Relaxed structures: amorphous Si77Al23 oxynitride with 40% N

A learned potential made each cell by melting and quenching, and DFT then relaxed it at 0 K.

A cell of the glass, with its volume free (Al9N25O38Si31), relaxed in r2SCAN+rVV10:
103
Lattice="10.9229 0 0 0 10.9229 0 0 0 10.9229" pbc="T T T"
Si 3.882 9.378 0.013
O 10.857 2.465 0.107
Al 9.8 9.007 0.287
O 9.892 10.741 0.374
Si 0.644 6.275 0.485
O 10.368 5.15 0.596
N 5.954 6.638 0.629
Al 7.733 6.266 0.73
N 8.394 1.96 0.925
Si 5.007 5.229 0.86
O 8.24 8.033 0.887
O 2.587 8.985 0.89
O 5.138 9.644 1.001
O 3.524 2.769 1.124
Si 5.071 2.296 1.173
Si 0.019 3.715 1.179
O 5.807 3.775 1.192
O 1.543 4.256 1.271
O 1.232 6.881 1.919
O 7.971 5.138 1.985
Si 2.859 3.893 2.113
N 7.495 10.384 2.107
Si 8.451 0.875 2.242
Al 8.36 3.496 2.16
N 3.883 5.288 2.215
Si 1.973 8.291 2.224
Si 5.782 10.464 2.219
Si 8.164 8.839 2.329
O 9.812 8.955 2.328
N 5.24 1.146 2.449
N 10.192 3.41 2.642
N 10.045 0.589 2.896
N 1.286 9.588 3.176
O 3.136 7.856 3.265
Si 10.556 9.994 3.396
O 2.475 3.261 3.49
N 8.154 2.065 3.641
Si 3.902 6.396 3.559
Si 10.14 2.104 3.685
O 5.396 7.036 3.71
O 7.543 8.301 3.715
N 5.296 9.927 3.822
Si 4.743 0.731 4.117
Si 5.992 8.391 4.372
N 3.05 0.622 4.488
Si 2.321 10.027 4.469
Al 2.045 2.226 4.759
O 9.924 9.675 4.82
O 0.313 2.001 4.863
N 3.232 5.907 5.033
Si 7.305 1.721 5.146
N 5.55 1.842 5.167
O 7.294 0.127 5.666
N 2.083 9.146 5.818
O 0.707 6.878 5.918
Al 8.727 9.11 5.902
O 2.909 3.101 6.04
N 6.192 8.141 6.05
Al 2.387 7.254 6.083
Si 3.43 4.731 6.222
O 9.944 4.901 6.243
N 8.318 2.515 6.35
N 8.865 7.363 6.29
Al 4.597 2.575 6.582
Si 10.265 6.5 6.609
O 4.937 4.303 6.651
Si 8.775 4.067 6.903
Al 7.275 6.927 6.991
O 3.696 7.693 7.249
Si 1.487 9.739 7.294
O 10.895 10.348 7.277
Si 6.816 10.767 7.321
O 7.511 5.173 7.385
Si 5.109 8.391 7.362
O 2.577 5.287 7.507
N 8.236 9.883 7.527
O 2.493 0 7.723
N 5.228 10.092 7.704
Si 8.492 1.976 8.098
N 6.952 1.26 8.292
N 4.384 1.813 8.268
O 10.484 6.605 8.255
Si 9.624 10.381 8.314
Si 3.933 0.18 8.432
O 1.369 8.527 8.404
O 6.043 7.321 8.455
N 8.909 3.562 8.564
N 9.534 0.996 9.045
Si 7.622 4.552 9.03
Si 5.773 2.102 9.203
Al 2.863 5.4 9.191
Si 0.084 7.832 9.153
O 6.329 3.633 9.302
O 9.875 9.107 9.309
O 7.93 5.767 9.97
Si 5.273 6.872 9.996
O 4.279 8.165 9.951
O 3.641 10.642 9.975
N 4.388 5.394 10.108
O 1.603 5.888 10.164
O 5.549 1.573 10.726
Si 9.663 1.351 10.789
N 0.011 7.692 10.807

A cell of the glass, with its volume free (Al9N25O36Si30), relaxed in r2SCAN+rVV10:
100
Lattice="10.5572 0 0 0 10.5572 0 0 0 10.5572" pbc="T T T"
O 4.172 1.361 0.039
O 8.169 4.886 0.235
N 0.133 6.297 0.217
Al 6.483 9.626 0.181
Al 2.659 2.585 0.294
O 5.93 3.219 0.264
O 2.438 4.446 0.462
Al 3.461 5.95 0.529
O 0.076 3.456 0.66
Si 0.817 4.903 0.889
Si 3.527 8.711 0.865
N 2.52 7.433 1.03
N 5.182 8.562 0.998
O 6.686 0.564 1.236
Si 8.189 1.454 1.236
Al 5.384 1.867 1.3
Al 7.107 4.143 1.329
N 9.794 0.903 1.42
O 0.28 8.716 1.579
N 1.891 1.742 1.679
Si 0.278 2.22 1.699
N 4.725 5.832 1.868
Al 0.019 6.984 2.038
N 7.93 2.74 2.308
Si 5.38 7.389 2.274
Si 10.214 10.057 2.282
O 6.974 7.61 2.417
N 0.821 5.374 2.526
N 4.694 2.786 2.696
O 8.692 9.667 2.727
O 3.383 10.281 2.81
Si 5.039 4.556 3.012
Si 2.176 0.863 3.081
N 6.711 4.814 3.05
O 0.064 2.827 3.226
Si 8.108 8.277 3.346
N 9.366 7.208 3.448
O 0.81 10.539 3.354
O 4.567 8.014 3.59
Si 7.814 3.756 3.744
Si 0.282 4.362 3.708
Si 4.222 9.537 4.024
O 9.233 4.728 4.156
O 5.593 10.383 4.175
N 2.558 1.905 4.428
Si 4.134 2.704 4.351
O 4.197 4.378 4.444
O 7.436 8.712 4.748
Si 9.239 6.368 4.931
N 1.049 4.284 5.21
O 7.457 3.34 5.26
O 3.332 9.721 5.348
Si 6.765 10.057 5.267
N 7.76 0.832 5.543
O 5.163 2.128 5.525
Si 1.328 2.588 5.496
O 9.873 9.715 5.564
O 10.516 1.707 5.743
N 0.211 6.892 5.718
N 8.007 6.391 6.003
Si 6.717 2.155 6.106
Si 9.379 0.599 6.175
Si 1.161 5.568 6.39
Si 10.543 8.483 6.419
O 6.042 9.732 6.695
O 2.657 6.166 6.782
O 2.132 2.773 6.856
O 1.37 9.188 6.922
Si 2.907 9.686 6.916
Si 8.106 7.14 7.447
N 9.356 8.335 7.713
N 3.848 8.445 7.656
N 6.779 2.138 7.82
O 0.55 5.162 7.826
N 3.294 0.507 7.907
N 9.191 0.597 7.933
Si 5.468 8.889 7.912
Si 2.821 2.176 8.129
Si 3.006 7.016 8.133
N 6.48 7.526 8.192
Si 8.317 1.941 8.59
O 4.073 3.102 8.552
O 8.942 3.475 8.553
N 6.511 4.804 8.712
O 8.793 6.138 8.654
Si 5.643 6.167 8.756
O 1.592 7.399 8.887
Si 9.27 9.652 8.887
Al 5.722 3.165 8.97
Al 0.054 6.38 8.956
Si 8.149 4.732 9.203
N 4.07 6.246 9.265
O 5.35 9.952 9.275
O 1.855 2.144 9.406
Si 3.765 0.11 9.52
O 0.051 9.468 9.707
O 7.958 9.451 9.859
O 8.114 1.766 10.192
N 2.742 9.711 10.38
Al 1.252 8.449 10.463

A cell of the glass, with its volume free (Al9N25O38Si31), relaxed in r2SCAN+rVV10:
103
Lattice="10.6688 0 0 0 10.6688 0 0 0 10.6688" pbc="T T T"
Al 3.095 2.018 0.006
O 9.612 0.902 0.599
N 4.119 6.024 0.572
O 0.02 5.02 0.7
O 3.841 8.77 0.712
O 6.182 10.047 0.733
N 1.481 1.703 0.849
Si 2.933 7.152 0.844
N 4.087 3.193 0.884
Al 7.722 4.473 1.037
Si 7.668 7.586 1.174
N 8.454 6.139 1.396
Si 5.233 9.14 1.685
N 6.095 4.704 1.835
Si 10.069 6.065 1.791
N 6.047 7.624 1.804
Si 5.195 6.125 1.889
O 8.529 8.717 1.887
Al 8.837 1.51 1.977
N 8.567 3.285 2.139
O 0.064 7.489 2.126
Si 5.1 3.353 2.184
O 2.52 6.941 2.36
O 5.958 1.999 2.463
Si 1.483 2.111 2.528
N 7.845 0.322 2.869
N 4.997 10.163 3.077
Si 8.616 9.534 3.237
Si 6.298 0.71 3.349
N 2.829 1.39 3.344
N 10.472 1.951 3.293
O 1.84 3.555 3.333
Si 0.738 8.51 3.327
Si 9.538 3.467 3.433
O 10.175 5.078 3.399
N 2.328 9.19 3.443
N 10.3 9.813 3.526
O 4.582 6.295 3.589
Si 3.371 10.461 3.738
N 4.523 3.67 3.834
Al 2.862 7.41 4.027
Si 3.08 2.892 4.26
Si 10.425 0.584 4.452
N 0.881 7.301 4.546
O 7.92 8.82 4.514
Si 5.134 5.067 4.579
O 6.762 5.184 4.611
Si 10.552 6.035 4.863
O 8.618 3.407 5.072
N 6.483 1.064 5.159
O 1.091 0.763 5.314
N 9.062 0.676 5.4
N 3.668 0.031 5.47
O 9.01 6.086 5.469
Si 7.912 4.925 5.7
O 3.428 7.728 5.669
Al 7.833 9.892 5.841
Si 8.051 1.886 5.859
O 3.065 2.928 5.898
O 0.53 4.961 5.856
Si 5.198 0.366 6.107
O 4.739 5.21 6.155
Si 2.176 0.17 6.339
O 5.941 9.519 6.424
Si 2.496 7.983 6.952
N 1.53 9.438 7.068
N 7.207 4.579 7.222
O 6.078 7.124 7.345
Si 0.913 5.238 7.436
Si 5.72 5.514 7.446
O 5.137 1.06 7.506
Si 2.672 2.79 7.527
O 8.441 9.884 7.461
O 2.251 1.212 7.58
N 8.247 2.073 7.597
Si 5.4 8.527 7.641
O 1.447 3.762 7.708
N 1.782 6.675 7.659
O 3.781 8.583 8.053
Si 8.729 0.533 8.329
Si 7.575 3.448 8.59
Si 0.756 9.747 8.615
N 10.473 5.495 8.709
O 10.409 0.497 8.872
O 5.091 5.253 8.852
Al 4.961 1.825 9.002
N 3.514 3.001 9.01
O 10.485 8.528 8.988
O 5.734 9.299 9.044
Al 0.683 7.041 9.154
O 6.285 2.832 9.319
O 7.78 0.257 9.622
O 10.666 2.927 9.71
O 1.916 10.042 9.685
Al 3.62 9.666 9.757
N 8.354 4.131 9.949
Si 10.029 4.432 9.914
O 4.159 0.648 10.089
Si 6.984 9.604 10.073
Al 4.257 4.456 10.176
O 7.669 8.161 10.285
Si 0.141 1.532 10.467
O 1.782 7.296 10.457

A cell of the glass, with its volume free (Al9N25O38Si31), relaxed in r2SCAN+rVV10:
103
Lattice="10.686 0 0 0 10.686 0 0 0 10.686" pbc="T T T"
Si 1.75 1.854 0.085
N 3.13 2.821 0.346
Si 3.415 4.504 0.718
N 8.55 6.628 0.715
Al 0.24 9.311 0.658
O 5.61 10.237 0.689
O 6.63 2.105 0.953
Al 4.903 2.411 1.027
O 5.045 4.146 0.962
Si 8.104 2.741 1.158
O 0.753 1.729 1.314
O 4.41 7.441 1.31
Al 5.811 8.494 1.344
N 10.631 4.434 1.355
Al 6.377 5.242 1.416
O 9.358 9.221 1.371
Si 9.345 5.403 1.653
N 7.896 4.32 1.916
Si 8.67 7.873 1.941
O 2.897 5.367 1.96
Si 0.037 2.991 2.115
O 1.134 9.604 2.154
Si 5.666 0.262 2.33
O 4.536 1.401 2.357
N 9.158 2.202 2.49
Si 3.983 6.474 2.547
N 7.169 8.216 2.607
N 5.415 5.669 2.927
N 9.529 6.684 2.913
N 7.169 0.347 3.103
N 5.164 9.57 3.305
Al 8.93 0.628 3.484
O 0.907 3.097 3.532
Si 1.242 9.886 3.724
Al 8.184 3.254 3.783
Si 6.943 9.44 3.798
O 3.267 7.137 3.856
O 0.436 0.658 4.125
O 8.932 9.6 4.131
O 2.72 10.219 4.196
Si 5.969 5.084 4.391
Si 8.894 6.293 4.385
N 6.519 3.387 4.546
O 9.377 4.53 4.47
O 7.374 5.901 4.569
Si 1.078 2.054 4.722
Si 4.222 9.948 4.694
O 0.555 8.882 4.818
O 8.9 1.741 4.978
O 2.498 2.002 5.435
Si 3.756 7.086 5.401
Si 9.72 8.957 5.443
N 4.976 0.566 5.534
O 6.878 9.37 5.491
Si 5.855 2.134 5.577
N 4.957 5.845 5.584
O 0.787 5.314 5.731
Si 10.236 4.337 5.837
N 9.268 7.285 5.771
N 4.2 8.667 5.929
O 0.178 2.804 6.024
O 4.718 3.104 6.223
Si 8.699 1.098 6.498
O 2.654 6.682 6.515
Si 6.193 10.483 6.532
N 7.032 1.297 6.647
Si 3.288 2.631 6.746
N 9.448 10.196 6.687
O 9.256 4.841 7.02
Si 1.728 5.508 7.062
Si 5.583 5.979 7.133
O 7.122 6.376 7.163
Si 8.704 6.427 7.193
N 2.282 3.915 7.399
N 1.192 0.513 7.646
Si 4.421 8.72 7.68
Al 0.599 2.256 7.821
O 9.451 1.831 7.854
O 0.371 8.535 7.905
N 5.767 9.757 8.048
Si 10.645 10.096 7.975
N 3.456 1.802 8.236
O 5.394 4.745 8.191
N 4.774 7.117 8.197
O 0.864 6.048 8.342
O 3.205 9.513 8.429
Si 2.625 0.347 8.567
N 9.023 6.988 8.776
Si 0.072 7.33 8.984
Al 2.89 3.473 9.116
Si 4.848 5.824 9.341
O 7.453 0.392 9.527
Al 8.957 1.145 9.505
O 1.105 2.725 9.488
O 10.143 10.449 9.568
Si 6.44 9.889 9.688
N 3.402 5.166 9.871
Si 7.732 7.037 10
O 2.188 0.389 10.208
O 6.318 5.894 10.296
N 6.798 8.386 10.306
O 0.544 7.877 10.41
O 8.949 2.527 10.499

A cell of the glass, with its volume free (Al9N23O35Si28), relaxed in r2SCAN+rVV10:
95
Lattice="10.21 0 0 0 10.21 0 0 0 10.21" pbc="T T T"
Si 0.122 4.589 0.062
Si 7.125 10.102 0.157
O 1.423 5.469 0.392
O 1.44 0.006 0.604
O 10.024 3.035 0.56
Si 4.991 5.816 0.594
Si 1.397 8.607 0.582
N 7.376 3.365 0.702
Si 8.65 2.206 0.942
O 7.215 8.638 0.86
O 2.499 2.584 1.023
N 9.139 5.469 1.043
O 6.167 0.75 1.124
O 0.153 7.945 1.333
Si 2.271 1.09 1.543
N 6.498 5.946 1.453
Si 7.688 4.774 1.589
N 3.796 5.466 1.685
Al 2.201 6.228 1.752
O 2.561 8.041 1.752
Si 6.852 7.516 1.929
Al 3.459 3.71 1.967
N 3.704 0.385 2.111
Si 9.701 6.7 2.112
O 4.931 2.844 2.163
Si 5.145 1.283 2.262
O 8.607 1.902 2.531
O 1.154 1.163 2.743
Al 3.812 8.92 2.698
O 5.409 7.941 2.814
N 8.301 7.413 2.88
N 0.78 6.02 3.004
O 7.93 4.47 3.401
O 5.794 0.975 3.726
N 2.708 4.102 3.741
Al 8.615 2.801 3.962
O 5.563 4.579 4.042
Si 1.172 4.777 4.094
Si 1.079 1.678 4.228
O 0.251 3.233 4.186
Si 8.004 7.963 4.459
Si 4.052 4.661 4.64
Si 6.921 5.22 4.628
Si 5.031 7.534 4.55
N 4.039 8.918 4.597
O 7.476 9.47 4.713
N 6.661 6.953 4.869
O 1.529 8.553 4.851
O 10.129 0.856 5.005
Si 6.535 0.58 5.075
N 2.52 1.235 5.066
N 4.102 6.261 5.331
O 9.346 7.672 5.29
N 7.758 1.813 5.439
Si 2.68 9.652 5.412
N 0.992 5.602 5.549
Si 0.706 7.275 5.482
O 4.152 3.558 5.841
N 7.59 4.717 6.101
Si 9.096 0.916 6.24
Si 3.01 2.478 6.159
O 5.655 0.4 6.395
O 1.608 3.23 6.658
Al 7.551 3.042 6.961
Si 4.243 6.267 7.067
N 2.313 9.698 7.086
O 9.327 2.338 7.216
Al 1.33 5.336 7.347
N 0.842 7.398 7.27
N 9.144 9.855 7.299
O 3.602 1.85 7.522
Si 7.372 5.8 7.451
O 5.792 6.214 7.529
O 3.885 7.801 7.646
O 3.048 5.434 7.707
O 8.33 7.104 7.724
Si 9.518 8.243 7.802
Si 0.586 2.827 7.934
Si 2.243 8.215 7.889
Al 5.365 0.945 8.084
Si 2.671 0.7 8.298
N 6.415 2.449 8.279
N 1.119 1.387 8.612
N 0.313 4.367 8.556
O 7.608 4.712 8.639
Al 9.845 0.303 9.022
O 6.364 9.682 8.953
N 3.971 0.102 9.158
Al 4.788 8.703 9.156
O 10.044 8.757 9.281
Si 6.541 3.667 9.429
O 2.227 8.069 9.492
O 5.215 4.558 9.764
O 4.904 7.299 10.133
N 8.537 0.817 10.178

A cell of the glass, with its volume free (Al9N25O36Si30), relaxed in r2SCAN+rVV10:
100
Lattice="10.409 0 0 0 10.409 0 0 0 10.409" pbc="T T T"
O 7.073 5.731 0.026
Si 8.752 8.435 0.211
N 9.198 10.136 0.178
O 4.064 1.883 0.268
Al 0.99 7.145 0.266
O 8.842 2.45 0.354
O 3.798 9.573 0.526
Si 8.135 0.964 0.822
Si 4.409 8.128 0.98
O 1.177 8.974 1.114
O 1.729 2.465 1.259
Al 9.86 3.467 1.541
Si 7.143 5.033 1.483
O 3.029 7.386 1.511
O 6.624 3.474 1.648
N 8.668 7.755 1.786
N 8.823 4.933 1.917
O 0.759 6.361 1.897
O 5.531 8.316 2.036
Si 9.544 6.383 2.336
O 6.145 5.824 2.411
N 7.933 1.376 2.573
O 3.233 5.237 2.672
Si 1.642 1.932 2.791
Si 0.939 9.42 2.751
O 1.897 0.326 2.884
Si 2.447 6.742 2.944
Si 6.976 2.796 3.085
N 10.398 2.346 3.18
Al 5.761 7.182 3.366
N 9.821 9.811 3.388
O 1.479 8.089 3.538
Al 8.572 8.419 3.467
Si 9.246 0.998 3.623
N 2.604 2.803 3.85
Si 2.821 4.492 4.032
O 3.881 7.339 3.984
O 6.894 8.694 4.047
O 5.769 2.432 4.06
O 7.76 3.922 4.079
N 9.357 6.681 4.095
O 1.693 5.764 4.319
Si 8.253 5.371 4.723
O 6.686 6.272 4.744
Al 10.329 2.761 5.123
N 9.135 1.379 5.304
Al 0.688 6.932 5.327
O 9.703 4.358 5.548
Si 6.324 9.244 5.486
Si 2.919 2.532 5.57
N 3.506 4.217 5.569
Si 3.745 7.861 5.602
O 6.827 0.335 5.682
N 4.648 9.324 5.746
Al 5.653 2.603 5.763
N 1.371 2.256 6.167
N 2.128 7.908 6.194
N 4.179 1.674 6.27
N 4.788 6.708 6.34
O 8.017 5.654 6.373
Si 8.024 1.053 6.512
Si 6.574 6.653 6.466
O 7.037 8.233 6.551
Si 4.253 5.171 6.743
O 7.169 2.449 6.845
O 5.694 4.214 6.789
O 10.28 6.568 6.83
Si 4.291 0.126 6.988
Si 9.614 5.107 7.135
O 2.811 10.131 7.523
Si 1.766 8.875 7.567
Si 1.029 2.626 7.769
O 0.312 9.486 7.823
O 8.142 0.13 7.922
N 0.614 4.338 7.856
Si 6.917 3.794 7.96
N 3.331 5.427 8.134
O 6.484 6.174 8.093
N 5.39 0.193 8.293
N 8.529 4.247 8.319
N 10.086 1.902 8.469
Al 9.804 0.138 8.842
Si 1.964 4.607 8.841
N 2.308 2.926 8.932
O 6.049 3.196 9.132
Si 6.796 10.001 9.052
Si 3.308 6.731 9.232
N 2.209 8.157 9.209
Si 9.534 3.274 9.355
Si 6.418 6.903 9.542
N 7.267 8.403 9.625
Al 5.421 1.65 9.657
O 1.81 0.538 9.947
O 9.882 7.484 9.924
O 2.063 5.792 10.046
N 4.757 7.194 9.964
Si 2.541 1.988 10.309
N 6.753 0.674 10.373
O 0.117 4.056 10.398
Si 2.304 9.489 10.373
